Relaxed structures: I4/mcm Ta2Ni(101) on Fm-3m HfO2(110)

3 cells of Ta2Ni(101) on 4 of HfO2(110), with [010] along [1-1-2]; the film is strained by +4.0% and −4.8% in the plane and +0.6% along its normal. The learned potential PET-MAD placed the film on the substrate, for up to three pairs of terminations. DFT then relaxed up to 6 Å on each side of the interface, with the rest of the substrate held and the rest of the film rigid, and the same atoms of each slab alone.

The interface (44 Hf, 21 Ni, 88 O and 42 Ta atoms), relaxed in r2SCAN+rVV10:
195
Lattice="3.5624 5.0379 0 -10.6871 5.0379 0 0 0 46.08" pbc="T T F"
O -1.781 1.212 7.142
O -5.343 3.824 7.139
O -1.781 3.824 7.139
O 1.782 3.824 7.139
O -8.905 6.25 7.142
O -5.343 6.25 7.142
O -1.781 6.25 7.142
O -5.343 8.862 7.139
Hf -7.124 5.034 7.396
Hf -3.561 5.034 7.396
Hf 0.001 5.034 7.396
Hf -7.124 10.072 7.396
Hf -1.779 2.517 8.794
Hf -8.904 7.554 8.794
Hf -5.342 7.554 8.794
Hf -1.779 7.554 8.794
O 0.001 1.262 8.966
O -7.123 3.763 8.965
O -3.56 3.763 8.965
O 0.002 3.763 8.965
O -7.124 6.3 8.966
O -3.561 6.3 8.966
O 0.001 6.3 8.966
O -7.123 8.801 8.965
O -1.78 1.262 10.746
O -5.343 3.783 10.746
O -1.781 3.783 10.746
O 1.782 3.783 10.746
O -8.905 6.3 10.746
O -5.343 6.3 10.746
O -1.78 6.3 10.746
O -5.343 8.821 10.746
Hf -0.001 0 10.818
Hf -7.125 5.038 10.818
Hf -3.563 5.038 10.818
Hf -0.001 5.038 10.818
O 0 1.26 12.531
Hf -5.343 2.519 12.531
Hf -1.781 2.519 12.531
Hf 1.781 2.519 12.531
O -7.125 3.778 12.531
O -3.562 3.779 12.531
O 0 3.778 12.531
O -7.125 6.297 12.531
O -3.562 6.297 12.531
O 0 6.297 12.531
Hf -5.344 7.557 12.531
O -7.125 8.816 12.531
Hf 0 0 14.313
O -1.781 1.259 14.313
O -5.344 3.779 14.313
O -1.781 3.779 14.313
O 1.781 3.778 14.313
Hf -7.125 5.038 14.313
Hf -3.562 5.038 14.313
Hf 0 5.038 14.313
O -8.906 6.297 14.313
O -5.344 6.297 14.313
O -1.781 6.297 14.313
O -5.344 8.816 14.313
O 0 1.26 16.094
Hf -5.343 2.519 16.094
Hf -1.781 2.519 16.094
Hf 1.781 2.519 16.094
O -7.125 3.778 16.094
O -3.562 3.779 16.094
O 0 3.778 16.094
O -7.125 6.297 16.094
O -3.562 6.297 16.094
O 0 6.297 16.094
Hf -5.344 7.557 16.094
O -7.125 8.816 16.094
Hf 0 0 17.875
O -1.781 1.259 17.875
O -5.344 3.779 17.875
O -1.781 3.779 17.875
O 1.781 3.778 17.875
Hf -7.125 5.038 17.875
Hf -3.562 5.038 17.875
Hf 0 5.038 17.875
O -8.906 6.297 17.875
O -5.344 6.297 17.875
O -1.781 6.297 17.875
O -5.344 8.816 17.875
O 0 1.26 19.656
Hf -5.343 2.519 19.656
Hf -1.781 2.519 19.656
Hf 1.781 2.519 19.656
O -7.125 3.778 19.656
O -3.562 3.779 19.656
O 0 3.778 19.656
O -7.125 6.297 19.656
O -3.562 6.297 19.656
O 0 6.297 19.656
Hf -5.344 7.557 19.656
O -7.125 8.816 19.656
O -1.785 6.03 21.227
O -1.746 1.061 21.412
Hf -7.133 4.996 21.448
Hf -3.505 5.036 21.399
O -5.271 8.682 21.403
Hf -7.136 10.027 21.445
O -5.503 3.581 21.533
O -1.794 3.593 21.492
O 1.856 3.583 21.508
Hf -0.019 5.05 21.459
O -8.942 6.128 21.508
O -5.342 6.159 21.467
O -0.072 6.584 22.953
O -3.436 6.509 23.105
Hf -5.303 7.524 23.106
Hf -1.878 2.473 23.207
O -3.677 4.01 23.226
O -7.107 6.467 23.221
O -0.104 1.4 23.304
Hf 1.694 2.471 23.29
O 0.057 3.941 23.298
O -6.896 8.977 23.312
Hf -5.321 2.696 23.509
O -7.29 3.936 23.525
O -1.935 3.618 24.946
Hf -3.413 5.203 24.891
O -1.613 6.213 24.898
Hf 3.439 5.062 25.022
Hf -6.934 5.314 25.044
O -8.938 6.109 25.024
O -5.183 6.512 24.965
O -1.995 1.142 25.087
O 1.857 3.55 25.09
Hf -0.078 4.85 25.191
O -5.267 3.949 25.3
O -5.992 8.727 25.987
Ta -2.108 2.656 26.794
Ta 1.692 2.411 26.91
Ta -4.737 7.301 26.933
Ni -2.74 5.184 27.381
Ni 2.015 5.219 27.441
Ta -5.118 4.322 27.513
Ni -7.443 5.305 27.47
Ta -6.321 9.468 27.89
Ta -0.334 4.423 28.047
Ta -1.615 6.992 28.945
Ta -0.372 1.826 29.043
Ta -6.339 6.887 29.033
Ni -3.964 6.112 29.225
Ni -8.7 6.139 29.326
Ni 0.792 6.213 29.282
Ta -7.459 3.724 29.499
Ta -2.736 3.781 29.55
Ta 2.05 3.752 29.585
Ta -5.169 4.4 30.822
Ta -0.408 4.413 30.908
Ta -6.337 9.452 30.884
Ni -3.916 2.082 31.192
Ni 0.849 2.066 31.231
Ni -5.077 7.101 31.202
Ta -2.721 6.335 31.523
Ta -1.554 1.294 31.601
Ta -7.463 6.327 31.604
Ta -7.419 3.747 32.758
Ta -2.669 3.747 32.758
Ta 2.081 3.747 32.758
Ni -5.032 2.972 33.13
Ni -0.283 2.972 33.13
Ni -6.22 8.01 33.13
Ta -9.731 5.668 33.454
Ta -4.981 5.668 33.454
Ta -0.231 5.667 33.454
Ta -1.48 1.24 34.681
Ta -7.417 6.278 34.681
Ta -2.667 6.278 34.681
Ni -6.187 3.924 35.016
Ni -1.437 3.924 35.016
Ni -7.374 8.962 35.016
Ta -3.809 3.13 35.389
Ta 0.941 3.13 35.389
Ta -4.996 8.167 35.389
Ta -9.7 5.6 36.562
Ta -4.95 5.6 36.562
Ta -0.2 5.6 36.562
Ni -7.347 4.844 36.897
Ni -2.597 4.844 36.897
Ni 2.153 4.844 36.897
Ta -1.37 2.501 37.259
Ta -7.307 7.539 37.259
Ta -2.557 7.539 37.259
Ta -3.818 3.099 38.414
Ta 0.931 3.099 38.414
Ta -5.006 8.137 38.414
Ni -8.572 5.788 38.819
Ni -3.822 5.788 38.819
Ni 0.928 5.788 38.819
Ta -6.179 5.025 38.989
Ta -1.429 5.025 38.989
Ta 3.321 5.025 38.989

The strained slab of I4/mcm Ta2Ni(101) alone (21 Ni and 42 Ta atoms), relaxed in r2SCAN+rVV10:
63
Lattice="3.5624 5.0379 0 -10.6871 5.0379 0 0 0 25.6" pbc="T T F"
Ta -2.846 2.448 6.902
Ta -8.782 7.488 6.902
Ta -4.031 7.488 6.902
Ni -7.581 5.2 6.993
Ni -2.831 5.2 6.993
Ni 1.919 5.2 6.993
Ta -5.205 4.458 7.516
Ta -0.456 4.458 7.516
Ta -6.393 9.496 7.516
Ta -0.417 1.92 8.614
Ta -6.354 6.958 8.614
Ta -1.604 6.957 8.614
Ni -8.712 6.167 8.964
Ni -3.962 6.167 8.964
Ni 0.788 6.166 8.965
Ta -7.468 3.848 9.262
Ta -2.718 3.847 9.261
Ta 2.032 3.848 9.262
Ta -5.154 4.462 10.552
Ta -0.404 4.462 10.552
Ta -6.341 9.499 10.552
Ni -3.9 2.115 10.865
Ni 0.85 2.115 10.865
Ni -5.088 7.153 10.865
Ta -1.524 1.344 11.247
Ta -7.461 6.382 11.247
Ta -2.712 6.382 11.247
Ta -7.408 3.793 12.429
Ta -2.658 3.793 12.429
Ta 2.092 3.793 12.429
Ni -5.022 3.019 12.8
Ni -0.272 3.019 12.8
Ni -6.209 8.057 12.8
Ta -9.72 5.714 13.124
Ta -4.97 5.714 13.124
Ta -0.22 5.714 13.124
Ta -1.469 1.287 14.351
Ta -7.406 6.325 14.351
Ta -2.656 6.325 14.351
Ni -6.176 3.971 14.686
Ni -1.426 3.971 14.686
Ni -7.363 9.009 14.686
Ta -3.798 3.176 15.059
Ta 0.952 3.176 15.059
Ta -4.985 8.214 15.059
Ta -9.689 5.647 16.232
Ta -4.939 5.647 16.232
Ta -0.19 5.647 16.232
Ni -7.336 4.891 16.567
Ni -2.586 4.891 16.567
Ni 2.164 4.891 16.567
Ta -1.359 2.548 16.929
Ta -7.296 7.586 16.929
Ta -2.546 7.586 16.929
Ta -3.808 3.146 18.084
Ta 0.942 3.146 18.084
Ta -4.995 8.184 18.084
Ni -8.561 5.835 18.489
Ni -3.811 5.835 18.489
Ni 0.938 5.835 18.489
Ta -6.168 5.072 18.66
Ta -1.418 5.072 18.66
Ta 3.332 5.072 18.66

The interface (44 Hf, 21 Ni, 88 O and 42 Ta atoms), relaxed in r2SCAN+rVV10:
195
Lattice="3.5624 5.0379 0 -10.6871 5.0379 0 0 0 46.08" pbc="T T F"
O -1.781 1.212 6.938
O -5.343 3.824 6.935
O -1.781 3.824 6.935
O 1.782 3.824 6.935
O -8.905 6.25 6.938
O -5.343 6.25 6.938
O -1.781 6.25 6.938
O -5.343 8.862 6.935
Hf -7.124 5.034 7.193
Hf -3.561 5.034 7.193
Hf 0.001 5.034 7.193
Hf -7.124 10.072 7.193
Hf -1.779 2.517 8.59
Hf -8.904 7.554 8.59
Hf -5.342 7.554 8.59
Hf -1.779 7.554 8.59
O 0.001 1.262 8.763
O -7.123 3.763 8.761
O -3.56 3.763 8.761
O 0.002 3.763 8.761
O -7.124 6.3 8.763
O -3.561 6.3 8.763
O 0.001 6.3 8.763
O -7.123 8.801 8.761
O -1.78 1.262 10.543
O -5.343 3.783 10.542
O -1.781 3.783 10.542
O 1.782 3.783 10.542
O -8.905 6.3 10.543
O -5.343 6.3 10.543
O -1.78 6.3 10.543
O -5.343 8.821 10.542
Hf -0.001 0 10.614
Hf -7.125 5.038 10.614
Hf -3.563 5.038 10.614
Hf -0.001 5.038 10.614
O 0 1.26 12.328
Hf -5.343 2.519 12.328
Hf -1.781 2.519 12.328
Hf 1.781 2.519 12.328
O -7.125 3.778 12.328
O -3.562 3.779 12.328
O 0 3.778 12.328
O -7.125 6.297 12.328
O -3.562 6.297 12.328
O 0 6.297 12.328
Hf -5.344 7.557 12.328
O -7.125 8.816 12.328
Hf 0 0 14.109
O -1.781 1.259 14.109
O -5.344 3.779 14.109
O -1.781 3.779 14.109
O 1.781 3.778 14.109
Hf -7.125 5.038 14.109
Hf -3.562 5.038 14.109
Hf 0 5.038 14.109
O -8.906 6.297 14.109
O -5.344 6.297 14.109
O -1.781 6.297 14.109
O -5.344 8.816 14.109
O 0 1.26 15.89
Hf -5.343 2.519 15.89
Hf -1.781 2.519 15.89
Hf 1.781 2.519 15.89
O -7.125 3.778 15.89
O -3.562 3.779 15.89
O 0 3.778 15.89
O -7.125 6.297 15.89
O -3.562 6.297 15.89
O 0 6.297 15.89
Hf -5.344 7.557 15.89
O -7.125 8.816 15.89
Hf 0 0 17.672
O -1.781 1.259 17.672
O -5.344 3.779 17.672
O -1.781 3.779 17.672
O 1.781 3.778 17.672
Hf -7.125 5.038 17.672
Hf -3.562 5.038 17.672
Hf 0 5.038 17.672
O -8.906 6.297 17.672
O -5.344 6.297 17.672
O -1.781 6.297 17.672
O -5.344 8.816 17.672
O 0 1.26 19.453
Hf -5.343 2.519 19.453
Hf -1.781 2.519 19.453
Hf 1.781 2.519 19.453
O -7.125 3.778 19.453
O -3.562 3.779 19.453
O 0 3.778 19.453
O -7.125 6.297 19.453
O -3.562 6.297 19.453
O 0 6.297 19.453
Hf -5.344 7.557 19.453
O -7.125 8.816 19.453
O -1.696 1.076 21.211
O -5.36 3.609 21.21
Hf -7.097 4.989 21.22
Hf -3.601 5.031 21.226
O -1.826 6.114 21.213
Hf -7.112 10.003 21.232
O -1.802 3.634 21.264
O 1.816 3.596 21.282
Hf -0.018 5.067 21.284
O -8.933 6.127 21.325
O -5.369 6.148 21.252
O -5.325 8.647 21.262
O 0.03 6.613 22.698
Hf -1.799 2.504 22.947
Hf 1.742 2.494 23.04
O -7.009 4.012 23.036
O -3.561 6.528 22.999
O -3.742 4.026 23.069
O 0.003 3.962 23.094
O -7.119 6.515 23.108
Hf -1.757 7.545 23.088
Hf -5.34 7.579 23.077
O -7.064 9.033 23.133
O -0.076 1.437 23.218
O -1.603 5.948 24.5
O -1.999 3.47 24.77
O 1.814 3.565 24.849
Hf -7.036 5.06 24.796
Hf -3.403 5.092 24.759
O -8.915 6.071 24.84
O -5.24 6.118 24.791
O -2.044 0.971 24.93
Hf 3.4 5.075 24.906
O -5.09 8.617 24.856
O -5.505 3.494 25.07
Hf -0.119 4.642 25.135
Ta -2.622 2.391 26.413
Ta -4.565 7.446 26.416
Ta -8.933 7.375 26.476
Ta -5.402 3.12 27.081
Ni -0.63 5.768 27.692
Ta -0.562 3.066 27.759
Ni -5.479 5.637 27.792
Ni -10.219 5.669 27.822
Ta -6.694 8.111 27.76
Ta -7.808 4.851 28.139
Ta -3.017 4.911 28.054
Ta 1.682 4.899 28.196
Ta -3.043 2.363 29.368
Ta -4.162 7.359 29.372
Ta -8.92 7.33 29.455
Ni -1.831 6.615 29.658
Ni -0.644 1.548 29.808
Ni -6.544 6.549 29.797
Ta -5.325 4.216 29.975
Ta -0.587 4.317 30.148
Ta -6.515 9.316 30.169
Ta -7.738 4.877 31.328
Ta -3.045 4.9 31.281
Ta 1.73 4.903 31.362
Ni -2.948 7.583 31.634
Ni -1.785 2.561 31.657
Ni -7.705 7.57 31.683
Ta 0.61 1.761 32.035
Ta -5.327 6.799 32.035
Ta -0.577 6.799 32.035
Ta -5.284 4.239 33.215
Ta -0.535 4.239 33.215
Ta -6.472 9.277 33.215
Ni -2.898 3.464 33.586
Ni 1.852 3.464 33.586
Ni -4.086 8.502 33.586
Ta -1.659 1.122 33.91
Ta -7.597 6.16 33.91
Ta -2.847 6.159 33.91
Ta 0.649 1.713 35.131
Ta -5.288 6.751 35.131
Ta -0.538 6.751 35.131
Ni -8.802 4.429 35.48
Ni -4.052 4.429 35.48
Ni 0.698 4.429 35.48
Ta -6.424 3.644 35.822
Ta -1.674 3.644 35.822
Ta -7.611 8.682 35.822
Ta -1.69 1.08 37.108
Ta -7.627 6.118 37.108
Ta -2.878 6.118 37.108
Ni -9.947 5.323 37.418
Ni -5.197 5.323 37.418
Ni -0.447 5.323 37.418
Ta -3.981 2.94 37.628
Ta 0.769 2.94 37.628
Ta -5.168 7.978 37.628
Ta -6.426 3.693 38.719
Ta -1.676 3.693 38.719
Ta -7.613 8.731 38.719
Ni -0.479 1.448 39.191
Ni -6.416 6.486 39.191
Ni -1.666 6.486 39.191

The strained slab of I4/mcm Ta2Ni(101) alone (21 Ni and 42 Ta atoms), relaxed in r2SCAN+rVV10:
63
Lattice="3.5624 5.0379 0 -10.6871 5.0379 0 0 0 25.6" pbc="T T F"
Ta -3.025 2.532 6.478
Ta 1.725 2.532 6.478
Ta -4.212 7.57 6.478
Ta -5.439 3.235 7.489
Ta -0.689 3.235 7.489
Ta -6.627 8.273 7.489
Ni 0.526 0.806 7.689
Ni -5.411 5.844 7.69
Ni -0.661 5.844 7.69
Ta -7.772 5.034 7.948
Ta -3.022 5.035 7.948
Ta 1.727 5.035 7.948
Ta -2.973 2.485 9.282
Ta -8.91 7.523 9.282
Ta -4.16 7.523 9.282
Ni -0.617 1.689 9.625
Ni -6.554 6.727 9.625
Ni -1.804 6.727 9.625
Ta -5.319 4.416 9.987
Ta -0.57 4.416 9.987
Ta -6.507 9.454 9.987
Ta -7.75 5.045 11.206
Ta -3 5.045 11.206
Ta 1.75 5.045 11.206
Ni -1.751 2.69 11.542
Ni -7.688 7.728 11.542
Ni -2.939 7.728 11.542
Ta 0.627 1.906 11.917
Ta -5.311 6.944 11.917
Ta -0.561 6.944 11.917
Ta -5.268 4.384 13.096
Ta -0.518 4.384 13.096
Ta -6.455 9.422 13.096
Ni -7.632 3.609 13.468
Ni -2.882 3.609 13.468
Ni 1.868 3.609 13.468
Ta -1.643 1.267 13.792
Ta -7.58 6.305 13.792
Ta -2.83 6.305 13.792
Ta 0.665 1.858 15.013
Ta -5.272 6.896 15.013
Ta -0.522 6.896 15.013
Ni -8.786 4.574 15.362
Ni -4.036 4.574 15.362
Ni 0.714 4.574 15.362
Ta -6.407 3.789 15.704
Ta -1.658 3.789 15.704
Ta -7.595 8.828 15.704
Ta -1.674 1.226 16.989
Ta -7.611 6.264 16.989
Ta -2.861 6.264 16.989
Ni -9.93 5.468 17.299
Ni -5.18 5.468 17.299
Ni -0.431 5.468 17.299
Ta -3.965 3.086 17.51
Ta 0.785 3.086 17.51
Ta -5.152 8.124 17.51
Ta -6.409 3.839 18.601
Ta -1.66 3.839 18.601
Ta -7.597 8.877 18.601
Ni -0.463 1.594 19.073
Ni -6.4 6.631 19.073
Ni -1.65 6.631 19.073

The interface (44 Hf, 21 Ni, 88 O and 42 Ta atoms), relaxed in r2SCAN+rVV10:
195
Lattice="3.5624 5.0379 0 -10.6871 5.0379 0 0 0 46.08" pbc="T T F"
O -1.781 1.212 7.1
O -5.343 3.824 7.097
O -1.781 3.824 7.097
O 1.782 3.824 7.097
O -8.905 6.25 7.1
O -5.343 6.25 7.1
O -1.781 6.25 7.1
O -5.343 8.862 7.097
Hf -7.124 5.034 7.355
Hf -3.561 5.034 7.355
Hf 0.001 5.034 7.355
Hf -7.124 10.072 7.355
Hf -1.779 2.517 8.752
Hf -8.904 7.554 8.752
Hf -5.342 7.554 8.752
Hf -1.779 7.554 8.752
O 0.001 1.262 8.925
O -7.123 3.763 8.923
O -3.56 3.763 8.923
O 0.002 3.763 8.923
O -7.124 6.3 8.925
O -3.561 6.3 8.925
O 0.001 6.3 8.925
O -7.123 8.801 8.923
O -1.78 1.262 10.705
O -5.343 3.783 10.704
O -1.781 3.783 10.704
O 1.782 3.783 10.704
O -8.905 6.3 10.705
O -5.343 6.3 10.705
O -1.78 6.3 10.705
O -5.343 8.821 10.704
Hf -0.001 0 10.776
Hf -7.125 5.038 10.776
Hf -3.563 5.038 10.776
Hf -0.001 5.038 10.776
O 0 1.26 12.49
Hf -5.343 2.519 12.49
Hf -1.781 2.519 12.49
Hf 1.781 2.519 12.49
O -7.125 3.778 12.49
O -3.562 3.779 12.49
O 0 3.778 12.49
O -7.125 6.297 12.49
O -3.562 6.297 12.49
O 0 6.297 12.49
Hf -5.344 7.557 12.49
O -7.125 8.816 12.49
Hf 0 0 14.271
O -1.781 1.259 14.271
O -5.344 3.779 14.271
O -1.781 3.779 14.271
O 1.781 3.778 14.271
Hf -7.125 5.038 14.271
Hf -3.562 5.038 14.271
Hf 0 5.038 14.271
O -8.906 6.297 14.271
O -5.344 6.297 14.271
O -1.781 6.297 14.271
O -5.344 8.816 14.271
O 0 1.26 16.052
Hf -5.343 2.519 16.052
Hf -1.781 2.519 16.052
Hf 1.781 2.519 16.052
O -7.125 3.778 16.052
O -3.562 3.779 16.052
O 0 3.778 16.052
O -7.125 6.297 16.052
O -3.562 6.297 16.052
O 0 6.297 16.052
Hf -5.344 7.557 16.052
O -7.125 8.816 16.052
Hf 0 0 17.834
O -1.781 1.259 17.834
O -5.344 3.779 17.834
O -1.781 3.779 17.834
O 1.781 3.778 17.834
Hf -7.125 5.038 17.834
Hf -3.562 5.038 17.834
Hf 0 5.038 17.834
O -8.906 6.297 17.834
O -5.344 6.297 17.834
O -1.781 6.297 17.834
O -5.344 8.816 17.834
O 0 1.26 19.615
Hf -5.343 2.519 19.615
Hf -1.781 2.519 19.615
Hf 1.781 2.519 19.615
O -7.125 3.778 19.615
O -3.562 3.779 19.615
O 0 3.778 19.615
O -7.125 6.297 19.615
O -3.562 6.297 19.615
O 0 6.297 19.615
Hf -5.344 7.557 19.615
O -7.125 8.816 19.615
O -5.384 8.964 21.294
Hf -0.01 0.054 21.447
O -1.79 1.433 21.354
O -5.346 3.919 21.411
O 1.819 3.929 21.43
Hf -3.534 5.039 21.402
Hf 0.029 5.076 21.354
O -5.321 6.392 21.428
O -1.774 6.441 21.38
O -1.764 3.921 21.467
Hf -7.162 4.988 21.454
O -8.94 6.443 21.524
O -7.237 3.529 23.002
O 0.056 6.1 23.12
Hf -5.351 7.497 23.093
Hf -1.805 2.56 23.177
O 0.089 3.525 23.189
O -3.64 3.591 23.181
Hf -8.706 7.628 23.24
Hf -1.848 7.581 23.204
O -6.964 8.677 23.184
O -0.387 1.014 23.319
O -7.108 6.116 23.345
O -3.358 6.06 23.259
O -5.621 4.139 24.725
O -1.841 4.143 24.772
Hf 0.022 4.927 24.803
Hf -3.768 4.947 24.943
O -9.07 6.425 24.931
O -5.068 6.631 24.937
O 1.922 3.929 25.029
O -2.104 1.546 25.227
O -1.187 6.784 25.161
Hf -0.282 0.477 25.303
Hf -7.19 5.379 25.413
O -5.285 9.121 25.843
Ni -5.826 2.922 26.321
Ni -1.104 3.001 26.345
Ni -7.045 8.17 26.341
Ta -3.477 2.105 26.812
Ta 1.374 2.417 26.815
Ta -4.71 7.284 26.827
Ta -9.339 4.822 27.922
Ta -4.662 4.69 27.983
Ta 0.033 4.691 28.041
Ni -6.978 3.917 28.243
Ni -2.331 3.874 28.255
Ni 2.534 4.059 28.273
Ta -6.972 6.594 28.41
Ta -0.965 1.579 28.498
Ta -2.279 6.526 28.464
Ta -3.484 2.176 29.815
Ta 1.319 2.244 29.821
Ta -4.655 7.245 29.807
Ni -8.136 4.912 30.133
Ni -3.409 4.903 30.169
Ni 1.365 4.922 30.189
Ta -6.951 9.198 30.538
Ta -5.792 4.13 30.565
Ta -1.042 4.133 30.553
Ta -0.969 1.56 31.703
Ta -6.91 6.592 31.692
Ta -2.164 6.585 31.705
Ni -9.272 5.816 32.084
Ni -4.522 5.816 32.084
Ni 0.228 5.816 32.084
Ta -3.283 3.473 32.408
Ta 1.466 3.473 32.408
Ta -4.471 8.511 32.408
Ta -5.71 4.104 33.66
Ta -0.96 4.104 33.66
Ta -6.898 9.141 33.66
Ni 0.265 1.747 33.977
Ni -5.673 6.785 33.977
Ni -0.923 6.785 33.977
Ta -8.037 5.994 34.338
Ta -3.287 5.994 34.338
Ta 1.462 5.994 34.338
Ta -3.255 3.434 35.5
Ta 1.495 3.434 35.5
Ta -4.443 8.472 35.5
Ni -0.885 2.651 35.9
Ni -6.822 7.689 35.9
Ni -2.072 7.689 35.9
Ta -10.317 5.368 36.203
Ta -5.567 5.368 36.203
Ta -0.817 5.368 36.203
Ta -2.078 0.987 37.578
Ta -8.015 6.025 37.578
Ta -3.265 6.025 37.578
Ni -6.78 3.635 37.804
Ni -2.031 3.635 37.804
Ni -7.968 8.673 37.804
Ta -4.349 2.883 38.05
Ta 0.401 2.883 38.05
Ta -5.536 7.921 38.05
Ta -10.339 5.344 39.026
Ta -5.589 5.344 39.026
Ta -0.839 5.344 39.026

The strained slab of I4/mcm Ta2Ni(101) alone (21 Ni and 42 Ta atoms), relaxed in r2SCAN+rVV10:
63
Lattice="3.5624 5.0379 0 -10.6871 5.0379 0 0 0 25.6" pbc="T T F"
Ni -5.784 2.88 6.471
Ni -1.034 2.881 6.471
Ni -6.971 7.918 6.471
Ta -3.464 2.038 6.982
Ta 1.286 2.038 6.982
Ta -4.651 7.076 6.982
Ta -9.413 4.519 8.05
Ta -4.663 4.519 8.05
Ta 0.086 4.518 8.05
Ni -7.031 3.778 8.312
Ni -2.281 3.778 8.312
Ni 2.469 3.778 8.312
Ta -1.035 1.361 8.508
Ta -6.972 6.399 8.508
Ta -2.222 6.399 8.508
Ta -3.473 2.035 9.878
Ta 1.277 2.035 9.878
Ta -4.661 7.073 9.878
Ni -8.16 4.737 10.22
Ni -3.411 4.737 10.22
Ni 1.339 4.737 10.22
Ta -5.805 3.974 10.617
Ta -1.055 3.974 10.617
Ta -6.992 9.011 10.617
Ta -0.995 1.386 11.75
Ta -6.933 6.424 11.75
Ta -2.183 6.424 11.75
Ni -9.294 5.648 12.141
Ni -4.544 5.648 12.141
Ni 0.205 5.648 12.141
Ta -3.306 3.305 12.465
Ta 1.444 3.305 12.465
Ta -4.493 8.344 12.465
Ta -5.732 3.936 13.717
Ta -0.983 3.936 13.717
Ta -6.92 8.974 13.717
Ni 0.242 1.58 14.035
Ni -5.695 6.618 14.035
Ni -0.945 6.618 14.035
Ta -8.059 5.826 14.396
Ta -3.31 5.826 14.396
Ta 1.44 5.826 14.396
Ta -3.277 3.266 15.557
Ta 1.472 3.266 15.557
Ta -4.465 8.304 15.557
Ni -0.907 2.483 15.957
Ni -6.844 7.521 15.957
Ni -2.095 7.521 15.957
Ta -10.339 5.2 16.261
Ta -5.589 5.2 16.261
Ta -0.839 5.2 16.261
Ta -8.037 5.858 17.636
Ta -3.287 5.858 17.636
Ta 1.462 5.858 17.636
Ni -6.803 3.467 17.861
Ni -2.053 3.467 17.861
Ni -7.99 8.505 17.861
Ta -4.371 2.715 18.108
Ta 0.379 2.715 18.108
Ta -5.559 7.753 18.108
Ta -10.361 5.176 19.084
Ta -5.611 5.176 19.084
Ta -0.862 5.176 19.084
